Relaxed structures: amorphous Zr50N31Al19

A learned potential made each cell by melting and quenching, and DFT then relaxed it at 0 K.

A cell of the glass, with its volume free (19 Al, 31 N and 50 Zr atoms), relaxed in r2SCAN:
100
Lattice="11.709 0 0 0 11.709 0 0 0 11.709" pbc="T T T"
Zr 4.805 5.32 0.038
N 2.838 6.489 0.236
Zr 1.045 10.385 0.246
Zr 4.426 2.487 0.612
Zr 3.816 8.566 0.617
Zr 1.766 4.522 0.715
Zr 10.356 4.835 0.673
Zr 6.36 11.08 0.678
Al 1.48 1.562 0.902
Al 3.551 11.5 1.242
N 8.896 3.432 1.304
N 6.185 8.844 1.33
N 1.39 8.617 1.396
N 6.597 1.55 1.49
Al 8.101 8.893 1.657
N 5.486 4.724 1.897
N 11.681 3.969 2.068
Zr 10.953 8.258 2.261
Zr 11.147 11.522 2.318
Zr 2.378 6.929 2.382
Al 8.146 0.498 2.532
Zr 7.086 3.43 2.504
Zr 5.989 6.816 2.581
N 2.277 4.959 2.848
Zr 10.195 2.686 2.901
N 4.03 8.215 2.932
Zr 2.241 9.684 3.231
Zr 5.351 0.941 3.293
Zr 5.68 9.609 3.358
Zr 1.568 3.083 3.506
Al 8.735 5.994 3.634
Al 2.357 0.551 3.668
Zr 4.249 4.429 3.653
Zr 0.102 5.569 3.716
N 9.726 0.469 3.756
Zr 8.856 9.914 4.181
N 5.791 2.863 4.275
N 11.608 3.11 4.753
Al 11.545 9.412 4.772
N 5.2 5.943 4.865
Zr 3.791 7.907 5.14
Zr 11.435 0.956 5.228
Zr 8.349 1.347 5.296
N 2.844 3.813 5.268
Al 4.084 10.878 5.29
Zr 9.91 4.088 5.704
Zr 6.706 4.288 5.652
N 8.391 5.765 5.748
Zr 6.837 7.413 5.651
N 5.338 9.216 5.656
Zr 4.001 2.071 5.865
N 11.635 5.762 5.893
Zr 9.998 7.283 6.13
N 8.407 8.943 6.248
Zr 6.788 10.616 6.334
Zr 1.1 3.809 6.574
Zr 3.918 5.174 6.652
N 11.577 8.826 6.685
Zr 1.585 10.302 6.656
N 8.298 3.092 6.792
Zr 1.398 7.138 6.908
N 5.176 3.467 7.065
N 2.886 8.752 7.146
Zr 9.75 10.524 7.072
N 8.19 0.377 7.46
Al 1.85 1.319 7.737
Zr 6.698 2.075 7.839
Zr 4.915 8.662 7.914
Al 4.414 0.071 8.008
Zr 10.01 1.85 8.035
N 2.063 5.141 8.026
N 10.779 3.832 8.058
Zr 8.714 4.87 8.216
N 9.829 6.807 8.277
Zr 8.122 8.147 8.517
Al 5.972 6.036 8.773
Zr 11.079 8.632 8.919
Zr 3.88 3.13 8.993
Zr 11.557 5.652 8.971
N 1.241 7.449 9.227
N 9.306 9.887 9.167
Al 0.271 11.492 9.178
Zr 7.468 11.095 9.307
Zr 2.323 9.371 9.379
Zr 3.081 6.343 9.669
Zr 0.953 3.037 9.946
Al 6.497 3.662 10.103
N 4.2 8.512 10.052
Al 5.557 1.189 10.226
Al 2.71 0.636 10.302
Al 4.71 10.421 10.3
N 3.1 4.048 10.752
Al 7.746 5.751 10.845
N 0.228 4.964 10.922
Zr 6.264 8.15 10.952
Al 10.969 1.121 11.24
Zr 9.608 10.31 11.325
Zr 0.764 7.303 11.454
Al 9.515 7.492 11.468
Zr 8.193 1.966 11.671

A cell of the glass, with its volume free (19 Al, 31 N and 50 Zr atoms), relaxed in r2SCAN:
100
Lattice="11.6967 0 0 0 11.6967 0 0 0 11.6967" pbc="T T T"
Zr 10.62 3.042 0.159
Al 1.767 10.092 0.347
Zr 3.295 6.26 0.409
Zr 4.558 9.16 0.37
Zr 3.619 0.622 0.902
Zr 2.072 3.293 0.865
N 5.342 5.39 0.988
Al 6.347 11.17 1.019
Zr 7.628 4.404 1.092
N 7.792 6.726 1.244
N 10.794 7.393 1.237
N 9.8 4.738 1.434
Zr 8.148 8.914 1.477
N 8.418 2.282 1.592
N 4.209 2.544 1.624
N 9.865 10.203 1.707
Zr 0.248 5.616 1.797
N 3.93 8.028 2.034
N 0.258 3.129 2.083
N 2.446 5.114 2.257
Zr 8.96 0.305 2.412
Zr 5.902 6.975 2.406
Zr 11.569 8.985 2.373
Zr 0.621 0.925 2.534
Zr 6.363 1.962 2.526
N 2.606 0.37 2.807
Zr 4.44 4.301 2.851
Zr 9.361 6.431 2.941
Zr 9.925 3.286 3.149
Zr 3.074 10.032 3.182
Zr 2.873 6.959 3.499
N 10.401 1.211 3.754
Zr 1.269 4.062 3.935
N 11.055 5.269 3.886
N 7.499 0.645 3.963
Zr 6.333 10.472 3.977
N 1.471 8.81 4.089
N 5.828 3.223 4.177
N 4.896 5.949 4.228
Al 9.597 9.23 4.467
Al 7.513 7.828 4.587
N 4.887 0.219 4.706
Zr 3.014 1.264 4.715
N 3.024 3.387 4.848
Zr 7.19 4.812 4.838
Al 0.423 10.544 4.786
Zr 0.182 7.139 4.896
N 4.239 9.315 4.958
Al 11.566 1.876 5.293
Zr 9.188 0.286 5.387
Zr 6.353 1.638 5.544
Al 10.575 4.586 5.651
Zr 5.045 7.528 5.741
Zr 4.614 4.227 5.937
Zr 2.322 9.063 6.197
Al 2.522 6.297 6.326
Al 9.388 7.126 6.404
N 6.754 3.635 6.639
Zr 4.727 10.75 6.614
Zr 1.746 3.663 6.931
Al 10.751 9.579 6.916
Zr 7.691 9.512 6.974
Zr 8.825 2.804 7.093
Zr 1.188 0.288 7.375
Al 3.863 1.598 7.43
N 3.89 3.532 7.907
Al 7.039 6.418 7.85
Al 7.167 0.456 8.093
Zr 0.623 7.186 8.101
Zr 10.13 5.128 8.426
Al 5.411 8.493 8.392
Zr 6.013 3.175 8.578
Zr 9.898 0.129 8.754
Al 11.583 2.61 8.776
Zr 3.886 5.612 8.907
N 7.218 8.157 8.868
Zr 9.412 8.143 9.138
Al 0.346 9.896 9.244
N 6.119 5.387 9.265
Zr 2.945 8.666 9.428
Al 3.003 11.447 9.532
Zr 2.813 2.607 9.681
N 10.95 6.599 9.809
Al 7.877 4.632 9.91
N 2.135 6.779 9.91
Al 5.285 0.744 10.125
Zr 7.125 10.039 10.126
Zr 0.915 4.986 10.232
N 0.803 2.822 10.721
Zr 0.649 0.689 10.81
N 6.941 3.266 10.783
N 3.156 4.441 10.848
Zr 6.622 6.996 10.901
N 10.145 0.948 11.07
Zr 8.008 1.46 11.132
N 8.626 8.656 11.1
Zr 0.502 7.791 11.169
Zr 10.029 10.431 11.387
Zr 9.608 6.255 11.537
Zr 5.029 3.537 11.591

A cell of the glass, with its volume free (19 Al, 31 N and 50 Zr atoms), relaxed in r2SCAN:
100
Lattice="11.7329 0 0 0 11.7329 0 0 0 11.7329" pbc="T T T"
Zr 9.488 2.932 0.128
Zr 0.672 1.347 0.373
Zr 3.121 6.104 0.357
N 4.904 1.028 0.599
Zr 3.738 3.079 0.627
Al 5.794 10.986 0.593
N 10.29 0.621 0.883
N 4.792 4.961 1.138
Zr 0.758 7.705 1.052
N 11.416 3.301 1.352
Zr 6.642 7.878 1.759
Zr 6.804 4.635 1.9
Zr 8.539 11.173 1.875
Zr 3.106 0.358 2.063
N 8.516 6.198 2.095
Zr 11.701 10.648 2.107
N 2.573 6.954 2.295
Zr 3.498 8.853 2.312
Zr 9.763 7.946 2.42
N 11.445 6.593 2.501
N 1.006 0.929 2.574
Zr 6.014 1.556 2.582
Zr 1.55 3.225 2.634
N 3.736 2.36 2.666
Zr 10.329 4.824 2.658
Zr 10.626 1.687 2.89
N 8.376 1.194 3.054
Zr 4.072 5.562 3.115
Al 5.928 10.403 3.146
N 6.035 6.376 3.233
N 9.844 10.11 3.237
Al 8.302 3.045 3.542
Zr 1.223 6.494 3.957
N 2.393 4.586 4.261
Zr 7.892 6.344 4.327
Al 5.511 7.932 4.343
Al 1.839 9.668 4.314
N 9.625 7.724 4.611
Zr 8.15 9.394 4.625
Al 3.943 11.367 4.644
Zr 3.639 2.728 4.72
Al 6.105 3.919 4.684
Zr 1.196 0.748 4.764
N 10.884 1.171 5
Zr 10.968 9.476 5.021
Zr 8.706 0.66 5.125
Zr 0.271 3.672 5.332
Al 6.08 1.633 5.726
Zr 10.43 6.296 5.99
Al 6.136 10.76 6.032
N 0.851 5.843 6.149
N 9.485 10.51 6.172
Zr 8.534 3.666 6.324
Zr 2.979 5.459 6.457
Zr 3.787 8.954 6.457
Al 6.199 5.483 6.671
Al 6.724 8.181 6.769
Al 1.492 10.626 6.888
Zr 10.8 0.285 7.076
N 9.186 1.735 7.119
Al 2.259 2.601 7.103
N 10.55 4.308 7.133
Zr 0.846 7.793 7.213
Zr 4.06 0.448 7.374
N 3.099 7.277 7.554
Al 0.595 4.724 7.936
N 10.258 7.303 7.854
Zr 9.283 9.315 7.999
Zr 5.386 3.094 8.102
Zr 7.668 0.838 8.317
Zr 8.317 6.239 8.353
Zr 5.092 7.055 8.726
Zr 10.127 2.972 8.825
Zr 5.738 10.334 8.979
N 5.635 0.911 9.111
Al 2.845 10.303 9.092
Zr 1.036 1.26 9.19
N 7.967 10.58 9.232
Al 0.178 9.884 9.337
Zr 2.998 4.06 9.455
Zr 2.263 7.487 9.629
Zr 11.038 6.799 9.848
N 7.053 6.547 9.997
N 8.634 1.712 10.14
N 3.877 6.015 10.093
N 4.823 3.15 10.335
Zr 3.869 0.92 10.437
N 10.168 4.678 10.548
Zr 7.548 8.634 10.487
Zr 9.767 11.685 10.571
N 2.091 2.404 10.737
Zr 5.768 5.072 10.869
Zr 6.619 2.065 11.03
Zr 0.591 4.224 11.233
N 1.079 6.354 11.161
Al 4.48 8.961 11.238
Al 10.215 8.946 11.525
Zr 8.671 5.927 11.601
Al 1.876 10.333 11.6
N 7.531 3.996 11.652

A cell of the glass, with its volume free (19 Al, 31 N and 50 Zr atoms), relaxed in r2SCAN:
100
Lattice="11.747 0 0 0 11.747 0 0 0 11.747" pbc="T T T"
N 8.853 9.814 0.031
Zr 6.77 10.334 0.11
Zr 9.662 0.102 0.411
N 1.252 2.851 0.667
Zr 7.576 7.371 0.736
Al 6.525 4.658 1.263
Zr 10.762 6.389 1.311
Zr 5.656 1.502 1.48
N 4.88 3.631 1.482
Zr 3.931 5.785 1.462
Zr 1.727 8.136 1.538
Al 3.182 11.623 1.59
Al 8.358 2.529 1.652
Zr 11.189 3.195 1.688
Al 9.457 9.427 1.937
Zr 0.409 10.904 1.912
Zr 2.731 2.999 2.197
N 9.075 7.524 2.391
Zr 4.948 9.256 2.597
N 0.416 7.086 2.734
N 3.505 7.65 2.677
Al 7.254 11.204 2.793
N 10.518 4.741 3.016
Zr 8.549 5.377 3.187
Al 6.026 6.629 3.337
N 3.229 4.799 3.387
N 0.926 3.212 3.732
Zr 5.342 3.97 3.678
Zr 0.627 5.436 3.921
Zr 9.849 11.677 3.889
Zr 7.82 8.596 4.024
Al 7.43 1.87 4.141
N 0.138 10.788 4.072
Zr 4.612 0.738 4.22
Zr 0.989 1.174 4.172
Zr 11.292 8.476 4.197
Zr 2.226 10.077 4.193
N 4.263 10.41 4.185
Zr 3.416 6.67 4.598
Zr 10.408 3.199 4.874
Zr 2.696 3.562 5.33
N 11.185 6.627 5.283
Al 7.274 11.174 5.435
N 10.975 1.24 5.636
N 2.021 5.48 5.672
Al 7.78 4.002 5.767
Zr 4.786 9.626 6.026
Zr 9.283 6.722 6.136
Al 9.406 9.748 6.087
Al 5.345 2.933 6.233
Al 2.673 0.527 6.306
Zr 6.082 6.296 6.293
Zr 0.053 11 6.266
Al 1.752 8.64 6.492
N 11.329 3.991 6.603
Zr 9.267 0.93 7.027
Al 7.256 8.803 7.014
Zr 0.538 5.808 7.099
N 7.741 5.376 7.326
Zr 0.4 2.214 7.403
Al 3.804 7.565 7.63
N 10.128 10.693 7.727
Zr 5.985 0.249 7.851
Zr 9.584 4.298 7.949
N 10.297 6.515 8.069
Zr 11.076 8.668 8.191
Zr 3.68 2.07 8.441
Zr 6.635 3.894 8.609
Zr 2.713 10.513 8.581
Zr 3.338 5.051 8.75
N 1.312 5.558 9.202
Zr 8.282 7.076 9.211
Zr 5.553 9.157 9.205
Zr 8.567 10.416 9.307
N 5.545 1.963 9.423
Zr 11.438 11.504 9.417
N 0.435 1.761 9.477
N 8.434 3.225 9.541
N 0.791 9.468 9.673
N 6.513 11.114 9.823
Zr 1.968 7.641 9.948
N 9.466 0.603 10.007
N 2.795 3.192 10.033
Zr 11.067 5.996 10.016
Zr 10.462 2.621 10.258
Zr 7.413 1.469 10.379
Al 4.665 0.186 10.497
Al 5.598 6.118 10.53
Zr 1.886 1.464 11.009
Zr 4.705 3.336 11.034
N 3.706 5.594 10.954
Zr 8.58 4.688 11.233
N 9.338 6.901 11.201
Zr 10.823 8.881 11.179
Al 1.605 10.352 11.237
Zr 1.679 4.635 11.282
Al 4.032 9.263 11.517
N 0.603 7.06 11.621
N 11.657 11.309 11.585
N 10.889 4.465 11.659

A cell of the glass, with its volume free (19 Al, 31 N and 50 Zr atoms), relaxed in r2SCAN:
100
Lattice="11.7648 0 0 0 11.7648 0 0 0 11.7648" pbc="T T T"
N 2.046 1.402 0.073
Zr 9.216 1.929 0.098
Zr 3.698 2.98 0.517
N 2.565 10.23 0.532
Zr 0.44 11.302 0.618
Zr 0.435 2.742 0.695
Zr 4.78 9.462 0.717
Al 11.286 7.257 0.843
Zr 5.921 0.74 1.048
Zr 7.946 8.13 1.037
N 10.848 1.132 1.223
N 3.988 5.065 1.181
N 7.039 10.249 1.312
Al 8.858 11.191 1.343
N 7.897 1.157 1.517
Al 7.564 5.077 1.593
Zr 1.809 5.322 1.752
Al 4.246 6.801 1.965
Zr 1.859 8.743 2.024
Zr 2.678 0.209 2.145
N 4.379 1.865 2.257
N 0.71 10.659 2.65
Al 9.4 6.52 2.785
Zr 10.478 9.374 2.818
Zr 4.855 4.025 3.067
Al 1.556 2.886 3.233
N 8.389 8.168 3.235
N 9.248 11.16 3.333
Zr 11.27 0.747 3.36
Al 0.135 6.962 3.45
Zr 8.074 1.305 3.557
Zr 6.525 6.898 3.612
Zr 7.194 10.003 3.558
Zr 10.629 4.117 3.734
Al 4.253 9.584 3.668
N 4.572 6.09 3.786
N 9.794 2.31 3.933
Zr 4.856 0.813 4.025
Zr 2.911 7.094 4.586
Zr 1.582 10.201 4.682
Al 2.252 1.167 5.162
Al 2.756 3.997 5.214
Al 6.369 2.752 5.326
Al 7.962 4.933 5.421
Zr 8.852 7.722 5.381
Al 0.627 5.534 5.492
Zr 9.5 10.73 5.552
N 6.869 6.649 5.719
N 10.992 4.129 5.761
Zr 5.125 5.292 5.912
Zr 11.656 8.289 6.01
N 7.689 9.643 5.97
Zr 9.671 2.205 6.111
Al 4.117 10.735 6.142
Al 0.03 0.262 6.298
Zr 5.833 8.531 6.257
Zr 6.805 11.763 6.665
Zr 0.693 3.006 6.881
Zr 4.16 2.356 7.145
Zr 10.305 5.416 7.407
Zr 2.507 8.583 7.542
Zr 2.229 5.466 7.769
Zr 2.338 0.009 7.869
Zr 7.403 3.207 7.862
Zr 7.236 6.249 7.86
Zr 8.246 9.183 8.242
Al 11.095 10.192 8.17
N 6.252 8.14 8.314
N 0.463 4.198 8.668
Al 4.871 4.661 8.82
Al 11.67 7.632 8.841
N 6.984 11.096 8.77
Zr 8.9 0.459 9.047
Al 11.726 0.901 8.969
N 8.557 4.878 8.965
Zr 5.024 9.797 9.035
N 3.649 1.401 9.065
N 2.799 10.112 9.188
Zr 10.146 3.322 9.362
N 1.783 6.967 9.411
Zr 5.81 1.235 9.648
Zr 2.1 2.854 9.647
N 8.013 2.299 9.892
Zr 9.179 6.416 10.33
Zr 6.26 7.406 10.424
Zr 0.357 5.369 10.516
N 8.33 8.515 10.543
Zr 2.135 8.747 10.662
Zr 3.125 11.704 10.726
Zr 6.897 4.035 10.801
N 4.232 8.085 10.752
Zr 3.394 5.966 10.87
Zr 10.182 9.591 10.948
Zr 7.246 10.409 10.891
N 5.183 11.186 10.965
N 9.142 11.509 11.159
N 10.606 3.676 11.344
N 1.909 4.249 11.449
N 5.573 2.399 11.463
N 7.475 6.029 11.659

A cell of the glass, with its volume free (19 Al, 31 N and 50 Zr atoms), relaxed in r2SCAN:
100
Lattice="11.685 0 0 0 11.685 0 0 0 11.685" pbc="T T T"
Zr 1.447 9.68 0.03
Al 4.279 10.97 0.033
N 11.66 7.766 0.136
Al 8.057 1.159 0.363
Zr 5.142 2.427 0.691
N 3.237 3.573 0.705
Zr 2.43 1.239 0.994
Zr 7.61 4.044 1.078
Zr 4.636 8.266 1.251
N 0.248 4.956 1.46
Zr 1.55 7.114 1.584
N 0.436 1.861 1.678
Zr 10.481 8.867 1.679
Zr 10.33 2.901 1.886
Al 7.49 8.799 1.901
N 3.836 6.268 2.024
Al 5.864 11.113 2.119
N 0.945 9.287 2.226
N 5.706 3.845 2.343
Al 8.872 6.263 2.264
Zr 2.919 10.11 2.676
Zr 0.069 11.393 2.806
Zr 3.57 4.232 2.852
Zr 6.087 6.034 2.869
N 10.421 7.163 3.006
N 2.186 0.333 3.063
Zr 8.541 11.456 3.058
Zr 11.564 5.37 3.461
N 6.478 0.563 3.638
Zr 1.337 2.241 3.723
N 10.24 9.981 3.741
N 1.463 6.82 3.763
Zr 4.179 0.931 3.971
Zr 3.526 7.452 3.994
Zr 6.305 2.896 4.126
Al 6.136 8.704 4.063
Al 8.832 4.201 4.171
Zr 9.061 8.164 4.312
Zr 0.409 8.628 4.388
Al 10.303 1.778 4.49
N 1.636 4.153 4.559
Al 1.888 11.14 5.044
Al 4.25 9.957 5.339
Al 4.784 5.287 5.395
N 2.483 1.265 5.45
Zr 6.837 0.06 5.779
N 5.152 1.768 5.801
Zr 1.755 6.019 5.836
Al 0.211 3.682 5.883
Zr 10.221 10.766 5.869
Al 10.19 5.535 6.025
Zr 3.143 3.202 6.309
Zr 7.4 5.722 6.275
Al 7.434 8.851 6.377
Al 4.893 7.725 6.547
N 0.082 9.433 6.689
Zr 0.739 1.188 6.842
Zr 3.871 0.402 7.025
Zr 9.262 2.726 6.968
N 7.717 1.318 7.24
Zr 2.108 8.965 7.35
Zr 6.126 2.716 7.394
Zr 10.694 7.752 7.463
N 10.455 0.735 7.739
N 7.616 4.165 7.836
N 1.455 6.835 7.824
N 2.422 1.778 8.128
Al 5.769 10.193 8.097
N 4.539 3.936 8.222
Zr 3.64 5.869 8.372
Zr 0.51 4.882 8.483
Al 8.568 9.619 8.465
Zr 6.616 7.596 8.743
Zr 11.413 10.491 8.747
Zr 9.082 5.361 8.867
Zr 8.592 0.595 9.008
Zr 11.465 2.055 9.312
N 1.781 9.492 9.436
N 10.86 6.46 9.465
Zr 3.385 2.901 9.639
Zr 2.317 0.065 9.69
Al 5.486 0.689 9.704
Zr 6.314 4.583 9.697
Zr 4.003 8.727 9.918
N 2.322 4.975 9.974
N 5.223 6.497 9.981
Zr 1.254 7.29 9.973
N 7.947 8.435 10.178
Zr 10.036 8.378 10.431
N 1.307 1.802 10.778
Al 9.383 3.061 10.779
N 8.33 4.824 10.823
N 3.995 1.124 10.92
Zr 7.128 10.192 11.069
Zr 7.337 6.842 11.516
Zr 3.866 5.636 11.582
Zr 10.489 5.673 11.602
N 2.897 7.787 11.57
Zr 11.16 0.55 11.672
Zr 1.235 3.823 11.661
